Relaxed structures from a DFT study of Mg on Mo's site at the 1/2⟨111⟩ edge dislocation in Mo (Im-3m)

They can include metastable forms and reference structures, such as a clean host or a free molecule. Learned potentials proposed many of the starting structures, and made any amorphous part.

The defect in the dipole's cell (MgMo608), relaxed in PBEsol with the first 430 atoms held:
609
Lattice="39.4671 0 0 0.48 30.9928 -2.5555 0 0 7.6665" pbc="T T T"
Mo 0.737 15.525 -1.279
Mo 19.166 15.548 -1.276
Mo 3.352 15.666 -1.283
Mo 16.553 15.688 -1.271
Mo 5.978 15.79 -1.285
Mo 13.926 15.808 -1.269
Mo 8.623 15.868 -1.281
Mo 11.278 15.875 -1.274
Mo 0.596 20.058 -1.292
Mo 3.249 20.169 -1.292
Mo 16.651 20.191 -1.264
Mo 5.921 20.255 -1.288
Mo 8.605 20.305 -1.281
Mo 11.294 20.31 -1.274
Mo 13.979 20.27 -1.267
Mo 3.116 24.606 -1.279
Mo 16.776 24.633 -1.279
Mo 5.853 24.684 -1.278
Mo 8.585 24.732 -1.278
Mo 11.314 24.739 -1.277
Mo 14.043 24.704 -1.277
Mo 39.632 28.833 -1.274
Mo 2.982 28.958 -1.275
Mo 16.897 29.002 -1.282
Mo 5.782 29.067 -1.276
Mo 8.563 29.141 -1.276
Mo 14.105 29.103 -1.283
Mo 11.332 29.156 -1.281
Mo 7.921 9.15 -0.061
Mo 0.536 0.027 -0.001
Mo 17.433 0.123 -0.001
Mo 3.369 0.162 -0.002
Mo 6.193 0.287 -0.003
Mo 14.602 0.259 -0.001
Mo 8.998 0.365 -0.001
Mo 11.792 0.355 -0.001
Mo 26 4.092 0.002
Mo 28.751 4.053 -0.001
Mo 31.499 4.063 -0.003
Mo 34.255 4.121 -0.004
Mo 23.237 4.174 0.003
Mo 37.024 4.211 -0.005
Mo 0.342 4.321 -0.009
Mo 20.457 4.281 0.006
Mo 3.151 4.448 -0.015
Mo 17.654 4.41 0.012
Mo 6.005 4.602 -0.018
Mo 14.806 4.567 0.015
Mo 11.882 4.737 0
Mo 8.942 4.756 -0.001
Mo 26.061 8.509 -0.007
Mo 28.769 8.474 -0.003
Mo 31.477 8.481 0.001
Mo 34.185 8.527 0.005
Mo 23.36 8.578 -0.009
Mo 36.887 8.604 0.007
Mo 20.668 8.673 -0.008
Mo 39.581 8.703 0.005
Mo 2.783 8.817 0
Mo 17.996 8.785 -0.003
Mo 15.368 8.926 0.015
Mo 5.402 8.957 -0.021
Mo 10.372 9.237 0.008
Mo 28.786 12.909 -0.006
Mo 31.459 12.915 0.003
Mo 26.12 12.958 -0.013
Mo 34.122 12.977 0.009
Mo 23.472 13.054 -0.015
Mo 36.768 13.08 0.011
Mo 20.845 13.179 -0.012
Mo 39.395 13.207 0.009
Mo 2.541 13.349 0.006
Mo 18.233 13.32 -0.008
Mo 5.145 13.5 0.004
Mo 15.631 13.474 -0.004
Mo 7.76 13.626 0.002
Mo 13.021 13.609 -0.001
Mo 10.391 13.67 0
Mo 39.271 17.75 -0.011
Mo 2.426 17.883 -0.013
Mo 18.353 17.864 0.012
Mo 5.066 17.995 -0.012
Mo 15.719 17.981 0.014
Mo 7.724 18.072 -0.007
Mo 10.396 18.096 0.002
Mo 13.065 18.064 0.01
Mo 2.286 22.367 -0.008
Mo 15.813 22.448 0.007
Mo 4.986 22.452 -0.007
Mo 7.693 22.509 -0.004
Mo 10.401 22.529 0.001
Mo 13.109 22.507 0.004
Mo 2.124 26.756 0.004
Mo 4.898 26.854 0.002
Mo 7.657 26.924 0.001
Mo 10.407 26.95 0
Mo 13.156 26.926 -0.003
Mo 15.914 26.857 -0.004
Mo 38.594 30.931 -0.001
Mo 12.836 9.119 0.058
Mo 4.847 6.682 1.25
Mo 7.726 6.818 1.226
Mo 22.242 2.038 1.281
Mo 36.157 2.006 1.274
Mo 38.969 2.127 1.272
Mo 19.421 2.17 1.283
Mo 2.33 2.26 1.269
Mo 16.58 2.319 1.285
Mo 5.179 2.408 1.269
Mo 8.033 2.543 1.271
Mo 13.721 2.477 1.281
Mo 10.875 2.571 1.279
Mo 25.12 6.316 1.276
Mo 27.85 6.268 1.276
Mo 30.578 6.262 1.276
Mo 33.309 6.298 1.277
Mo 22.385 6.396 1.278
Mo 36.044 6.367 1.277
Mo 19.643 6.496 1.283
Mo 38.785 6.46 1.275
Mo 2.066 6.567 1.267
Mo 16.886 6.612 1.296
Mo 14.068 6.742 1.31
Mo 11.056 6.852 1.3
Mo 27.882 10.699 1.27
Mo 30.571 10.69 1.277
Mo 33.258 10.725 1.284
Mo 22.534 10.842 1.262
Mo 25.2 10.752 1.264
Mo 35.934 10.801 1.29
Mo 38.594 10.906 1.29
Mo 1.764 11.03 1.288
Mo 19.887 10.957 1.265
Mo 17.268 11.093 1.27
Mo 4.369 11.178 1.281
Mo 14.681 11.264 1.281
Mo 6.945 11.353 1.271
Mo 12.107 11.42 1.286
Mo 9.524 11.462 1.274
Mo 35.846 15.293 1.283
Mo 22.646 15.356 1.27
Mo 38.463 15.43 1.279
Mo 20.036 15.499 1.276
Mo 1.608 15.573 1.275
Mo 17.425 15.642 1.284
Mo 4.225 15.71 1.271
Mo 6.857 15.822 1.271
Mo 14.804 15.772 1.287
Mo 9.509 15.879 1.276
Mo 12.163 15.86 1.284
Mo 1.477 20.097 1.264
Mo 4.138 20.201 1.263
Mo 14.872 20.248 1.29
Mo 17.538 20.157 1.291
Mo 6.814 20.276 1.27
Mo 9.502 20.311 1.276
Mo 12.19 20.302 1.284
Mo 1.288 24.542 1.279
Mo 4.029 24.635 1.277
Mo 17.689 24.604 1.276
Mo 6.765 24.704 1.276
Mo 9.495 24.739 1.278
Mo 12.223 24.732 1.278
Mo 14.953 24.684 1.278
Mo 1.106 28.876 1.282
Mo 3.917 28.997 1.28
Mo 17.833 28.961 1.272
Mo 6.712 29.097 1.28
Mo 12.255 29.145 1.275
Mo 15.033 29.074 1.272
Mo 9.486 29.154 1.278
Mo 37.95 4.246 2.55
Mo 1.275 4.361 2.545
Mo 4.096 4.495 2.539
Mo 6.971 4.659 2.537
Mo 26.964 8.493 2.55
Mo 21.564 8.639 2.547
Mo 24.26 8.552 2.547
Mo 6.254 9.014 2.521
Mo 8.748 9.203 2.507
Mo 27.007 12.936 2.544
Mo 24.353 13.019 2.54
Mo 21.718 13.135 2.542
Mo 19.102 13.271 2.546
Mo 0.676 17.796 2.544
Mo 3.303 17.923 2.542
Mo 5.95 18.025 2.544
Mo 0.491 22.3 2.548
Mo 3.185 22.398 2.547
Mo 5.887 22.475 2.549
Mo 1.48 0.072 2.554
Mo 18.378 0.075 2.554
Mo 4.312 0.206 2.554
Mo 15.544 0.216 2.554
Mo 7.13 0.321 2.553
Mo 12.727 0.331 2.556
Mo 9.93 0.373 2.554
Mo 24.16 4.143 2.558
Mo 26.917 4.074 2.557
Mo 29.666 4.051 2.554
Mo 32.417 4.078 2.552
Mo 35.176 4.148 2.552
Mo 21.386 4.243 2.561
Mo 18.592 4.365 2.566
Mo 15.761 4.51 2.57
Mo 12.871 4.684 2.567
Mo 9.923 4.78 2.555
Mo 29.671 8.472 2.554
Mo 32.38 8.492 2.558
Mo 35.087 8.55 2.561
Mo 37.787 8.635 2.562
Mo 1.008 8.739 2.56
Mo 18.882 8.746 2.551
Mo 3.665 8.86 2.552
Mo 16.235 8.876 2.562
Mo 13.665 9.045 2.599
Mo 11.18 9.222 2.593
Mo 29.677 12.905 2.552
Mo 32.348 12.93 2.561
Mo 35.006 13.008 2.566
Mo 37.646 13.12 2.566
Mo 0.801 13.253 2.564
Mo 3.409 13.399 2.561
Mo 16.498 13.422 2.551
Mo 6.015 13.547 2.559
Mo 13.892 13.569 2.553
Mo 8.635 13.652 2.557
Mo 11.269 13.661 2.556
Mo 19.227 17.82 2.566
Mo 16.6 17.945 2.569
Mo 13.952 18.041 2.567
Mo 8.614 18.086 2.55
Mo 11.287 18.092 2.56
Mo 16.712 22.421 2.562
Mo 8.596 22.52 2.553
Mo 11.304 22.526 2.557
Mo 14.012 22.491 2.56
Mo 39.732 26.682 2.562
Mo 3.05 26.791 2.558
Mo 16.837 26.826 2.55
Mo 5.819 26.882 2.557
Mo 8.574 26.938 2.556
Mo 11.323 26.948 2.554
Mo 14.074 26.907 2.552
Mo 39.539 30.976 2.555
Mo 37.092 2.045 3.829
Mo 20.364 2.124 3.837
Mo 0.443 2.17 3.827
Mo 3.277 2.308 3.824
Mo 17.53 2.267 3.84
Mo 14.674 2.425 3.839
Mo 6.132 2.458 3.825
Mo 8.98 2.568 3.826
Mo 11.822 2.555 3.837
Mo 26.031 6.296 3.831
Mo 28.759 6.262 3.831
Mo 31.488 6.269 3.831
Mo 34.22 6.318 3.832
Mo 23.297 6.366 3.832
Mo 36.957 6.397 3.832
Mo 0.233 6.494 3.828
Mo 20.558 6.461 3.835
Mo 2.987 6.605 3.816
Mo 17.809 6.572 3.845
Mo 5.788 6.724 3.801
Mo 8.73 6.847 3.791
Mo 26.093 10.73 3.821
Mo 28.778 10.691 3.827
Mo 31.467 10.697 3.834
Mo 34.152 10.747 3.842
Mo 23.421 10.809 3.817
Mo 36.823 10.834 3.845
Mo 20.767 10.916 3.819
Mo 39.476 10.945 3.845
Mo 18.138 11.045 3.824
Mo 2.636 11.076 3.842
Mo 5.231 11.236 3.833
Mo 15.54 11.203 3.832
Mo 7.805 11.399 3.826
Mo 12.967 11.376 3.841
Mo 10.387 11.468 3.835
Mo 36.719 15.337 3.837
Mo 20.905 15.451 3.829
Mo 39.334 15.478 3.833
Mo 2.48 15.62 3.828
Mo 18.296 15.595 3.837
Mo 15.679 15.732 3.841
Mo 5.101 15.752 3.825
Mo 7.739 15.848 3.828
Mo 13.045 15.837 3.841
Mo 10.394 15.881 3.835
Mo 2.362 20.134 3.819
Mo 18.423 20.121 3.846
Mo 5.028 20.23 3.821
Mo 15.762 20.221 3.846
Mo 7.709 20.293 3.827
Mo 10.398 20.313 3.834
Mo 13.085 20.288 3.841
Mo 2.202 24.575 3.833
Mo 4.942 24.661 3.832
Mo 7.675 24.72 3.832
Mo 10.405 24.741 3.833
Mo 13.133 24.72 3.833
Mo 15.864 24.66 3.832
Mo 2.045 28.918 3.836
Mo 18.771 28.919 3.827
Mo 4.851 29.034 3.835
Mo 15.964 29.04 3.828
Mo 7.638 29.122 3.835
Mo 13.179 29.128 3.829
Mo 10.409 29.159 3.832
Mo 15.018 6.695 3.86
Mo 12.106 6.833 3.881
Mo 19.324 0.027 5.11
Mo 2.425 0.117 5.11
Mo 5.254 0.248 5.109
Mo 16.488 0.17 5.109
Mo 8.065 0.348 5.109
Mo 13.663 0.298 5.111
Mo 10.86 0.369 5.109
Mo 25.081 4.116 5.113
Mo 27.834 4.061 5.111
Mo 30.582 4.054 5.108
Mo 33.335 4.097 5.107
Mo 22.313 4.207 5.115
Mo 36.099 4.179 5.106
Mo 19.526 4.322 5.119
Mo 38.878 4.283 5.103
Mo 2.211 4.403 5.099
Mo 5.047 4.546 5.093
Mo 16.71 4.458 5.126
Mo 13.843 4.626 5.127
Mo 7.948 4.712 5.099
Mo 10.895 4.772 5.108
Mo 25.16 8.528 5.103
Mo 27.866 8.482 5.106
Mo 30.574 8.474 5.11
Mo 33.283 8.508 5.114
Mo 22.462 8.607 5.102
Mo 35.988 8.576 5.117
Mo 19.774 8.708 5.104
Mo 38.685 8.668 5.117
Mo 1.898 8.776 5.114
Mo 17.114 8.829 5.112
Mo 4.54 8.907 5.101
Mo 14.512 8.981 5.139
Mo 7.095 9.082 5.061
Mo 9.574 9.234 5.087
Mo 27.895 12.919 5.101
Mo 30.568 12.907 5.111
Mo 25.235 12.986 5.096
Mo 33.236 12.951 5.118
Mo 35.888 13.042 5.121
Mo 22.594 13.093 5.096
Mo 19.972 13.224 5.099
Mo 38.521 13.163 5.121
Mo 1.672 13.3 5.119
Mo 4.277 13.45 5.115
Mo 17.365 13.37 5.104
Mo 14.762 13.523 5.107
Mo 6.886 13.59 5.114
Mo 12.146 13.64 5.111
Mo 9.513 13.667 5.112
Mo 38.4 17.703 5.101
Mo 1.55 17.84 5.099
Mo 20.099 17.774 5.12
Mo 17.478 17.906 5.124
Mo 4.184 17.96 5.098
Mo 14.837 18.013 5.123
Mo 6.836 18.051 5.101
Mo 9.504 18.094 5.109
Mo 12.177 18.081 5.118
Mo 1.388 22.334 5.103
Mo 4.085 22.426 5.103
Mo 17.611 22.392 5.118
Mo 6.79 22.494 5.105
Mo 9.499 22.527 5.11
Mo 12.207 22.519 5.113
Mo 14.913 22.471 5.117
Mo 1.196 26.72 5.116
Mo 3.974 26.824 5.113
Mo 17.761 26.792 5.105
Mo 6.739 26.905 5.112
Mo 9.491 26.947 5.111
Mo 12.239 26.94 5.108
Mo 14.993 26.884 5.107
Mo 37.65 30.886 5.111
Mo 20.75 30.972 5.11
Mo 12.011 9.179 5.168
Mo 6.746 6.771 6.35
Mo 35.223 1.969 6.385
Mo 21.304 2.08 6.392
Mo 38.03 2.085 6.383
Mo 1.385 2.214 6.382
Mo 18.477 2.218 6.394
Mo 4.227 2.357 6.38
Mo 15.628 2.372 6.396
Mo 7.084 2.505 6.384
Mo 12.77 2.521 6.391
Mo 9.927 2.575 6.386
Mo 24.209 6.34 6.387
Mo 26.94 6.28 6.386
Mo 29.668 6.26 6.387
Mo 32.398 6.281 6.387
Mo 35.132 6.341 6.387
Mo 21.472 6.427 6.389
Mo 37.871 6.428 6.387
Mo 1.149 6.53 6.381
Mo 18.727 6.533 6.397
Mo 3.913 6.644 6.367
Mo 15.956 6.653 6.412
Mo 13.098 6.794 6.433
Mo 9.837 6.851 6.375
Mo 26.987 10.712 6.378
Mo 29.674 10.688 6.385
Mo 32.363 10.709 6.392
Mo 24.31 10.779 6.374
Mo 35.044 10.772 6.399
Mo 21.649 10.878 6.373
Mo 37.71 10.868 6.401
Mo 0.888 10.987 6.401
Mo 19.011 11 6.377
Mo 3.505 11.125 6.396
Mo 16.403 11.146 6.383
Mo 6.089 11.297 6.385
Mo 13.826 11.325 6.396
Mo 8.665 11.438 6.381
Mo 11.248 11.452 6.396
Mo 21.775 15.403 6.383
Mo 37.592 15.383 6.391
Mo 27.951 24.123 -1.38
Mo 29.674 19.521 -1.278
Mo 27.089 19.604 -1.294
Mo 32.258 19.61 -1.269
Mo 24.521 19.785 -1.283
Mo 34.833 19.776 -1.282
Mo 21.926 19.95 -1.271
Mo 37.433 19.927 -1.289
Mo 19.303 20.083 -1.266
Mo 25.053 24.297 -1.311
Mo 34.312 24.283 -1.253
Mo 22.263 24.424 -1.291
Mo 37.093 24.398 -1.263
Mo 0.376 24.506 -1.276
Mo 19.516 24.54 -1.283
Mo 28.251 28.441 -1.288
Mo 31.108 28.436 -1.268
Mo 25.413 28.561 -1.283
Mo 33.961 28.562 -1.267
Mo 22.545 28.731 -1.287
Mo 36.807 28.702 -1.269
Mo 19.713 28.873 -1.284
Mo 31.41 24.173 -1.223
Mo 28.8 17.332 -0.003
Mo 26.172 17.419 -0.003
Mo 31.435 17.35 -0.005
Mo 34.055 17.461 -0.006
Mo 23.567 17.569 0.002
Mo 36.661 17.606 -0.008
Mo 20.966 17.725 0.007
Mo 28.846 21.731 -0.039
Mo 31.296 21.816 0.048
Mo 26.379 21.94 -0.049
Mo 33.801 21.997 0.021
Mo 23.823 22.112 -0.012
Mo 36.402 22.144 0.001
Mo 21.183 22.254 0.004
Mo 39.064 22.262 -0.007
Mo 18.506 22.36 0.006
Mo 27.24 26.28 -0.005
Mo 30.221 26.304 -0.042
Mo 33.142 26.369 0.023
Mo 24.31 26.488 -0.022
Mo 35.994 26.516 0.017
Mo 21.486 26.632 -0.011
Mo 38.804 26.642 0.008
Mo 18.687 26.757 -0.007
Mo 30.146 30.626 0.002
Mo 27.351 30.664 0
Mo 32.946 30.687 0.001
Mo 24.53 30.78 0
Mo 35.769 30.805 0
Mo 21.698 30.922 0
Mo 25.979 24.245 1.235
Mo 30.587 1.85 1.276
Mo 25.044 1.921 1.28
Mo 27.821 1.855 1.281
Mo 33.365 1.911 1.276
Mo 27.909 15.136 1.269
Mo 30.565 15.121 1.277
Mo 25.266 15.222 1.266
Mo 33.215 15.182 1.283
Mo 30.543 19.536 1.285
Mo 27.947 19.562 1.26
Mo 25.377 19.719 1.268
Mo 33.116 19.659 1.282
Mo 35.696 19.829 1.271
Mo 22.794 19.899 1.281
Mo 20.181 20.041 1.288
Mo 38.306 19.973 1.265
Mg 29.176 24.129 1.284
Mo 32.427 24.199 1.329
Mo 35.237 24.324 1.303
Mo 23.196 24.385 1.258
Mo 38.012 24.434 1.285
Mo 20.428 24.503 1.271
Mo 29.209 28.433 1.279
Mo 26.353 28.518 1.262
Mo 32.061 28.475 1.296
Mo 34.911 28.609 1.288
Mo 23.5 28.677 1.269
Mo 37.752 28.747 1.285
Mo 20.654 28.828 1.27
Mo 34.925 17.507 2.549
Mo 37.529 17.656 2.546
Mo 27.209 21.869 2.494
Mo 24.688 22.061 2.539
Mo 25.269 26.426 2.537
Mo 22.423 26.587 2.541
Mo 19.617 26.718 2.547
Mo 29.68 17.326 2.551
Mo 27.047 17.381 2.552
Mo 32.313 17.378 2.551
Mo 24.436 17.518 2.556
Mo 21.834 17.674 2.561
Mo 29.668 21.72 2.558
Mo 32.124 21.878 2.604
Mo 34.658 22.048 2.57
Mo 22.07 22.212 2.555
Mo 37.287 22.186 2.551
Mo 19.402 22.327 2.561
Mo 31.164 26.247 2.564
Mo 28.178 26.326 2.602
Mo 34.102 26.423 2.579
Mo 36.932 26.559 2.568
Mo 28.284 30.639 2.555
Mo 31.078 30.639 2.557
Mo 25.478 30.733 2.556
Mo 33.889 30.724 2.556
Mo 36.711 30.846 2.555
Mo 22.643 30.875 2.556
Mo 28.742 1.844 3.834
Mo 25.969 1.895 3.837
Mo 31.511 1.863 3.831
Mo 34.292 1.938 3.832
Mo 23.18 1.995 3.836
Mo 28.794 15.121 3.827
Mo 31.45 15.134 3.835
Mo 26.145 15.188 3.82
Mo 34.094 15.215 3.839
Mo 23.517 15.306 3.823
Mo 28.815 19.53 3.824
Mo 31.402 19.564 3.841
Mo 26.236 19.664 3.818
Mo 33.973 19.72 3.834
Mo 23.659 19.845 3.834
Mo 36.563 19.88 3.824
Mo 21.056 19.997 3.842
Mo 39.182 20.016 3.819
Mo 26.984 24.208 3.785
Mo 24.115 24.342 3.814
Mo 21.346 24.466 3.82
Mo 38.926 24.472 3.839
Mo 18.6 24.572 3.83
Mo 30.168 28.426 3.847
Mo 27.309 28.467 3.828
Mo 33.001 28.508 3.84
Mo 24.451 28.623 3.824
Mo 35.863 28.657 3.843
Mo 21.6 28.78 3.825
Mo 38.693 28.79 3.839
Mo 30.428 24.102 3.942
Mo 33.366 24.244 3.874
Mo 36.174 24.359 3.851
Mo 28.033 21.793 5.043
Mo 30.559 17.33 5.106
Mo 27.922 17.35 5.107
Mo 33.185 17.416 5.106
Mo 25.302 17.465 5.11
Mo 22.702 17.624 5.114
Mo 35.792 17.558 5.104
Mo 32.955 21.941 5.145
Mo 25.541 22.006 5.082
Mo 35.528 22.098 5.116
Mo 22.949 22.166 5.108
Mo 38.173 22.224 5.106
Mo 20.295 22.291 5.115
Mo 29.201 26.204 5.114
Mo 32.18 26.313 5.125
Mo 26.228 26.362 5.101
Mo 23.366 26.539 5.096
Mo 35.05 26.472 5.128
Mo 37.871 26.601 5.123
Mo 20.549 26.677 5.101
Mo 29.216 30.622 5.112
Mo 26.411 30.704 5.113
Mo 32.016 30.668 5.11
Mo 23.589 30.826 5.112
Mo 34.827 30.762 5.111
Mo 30.473 21.753 5.155
Mo 29.663 1.844 6.387
Mo 26.896 1.871 6.392
Mo 32.434 1.88 6.387
Mo 24.109 1.96 6.391
Mo 29.679 15.117 6.385
Mo 27.026 15.158 6.378
Mo 32.333 15.155 6.394
Mo 24.39 15.262 6.377
Mo 34.971 15.253 6.394
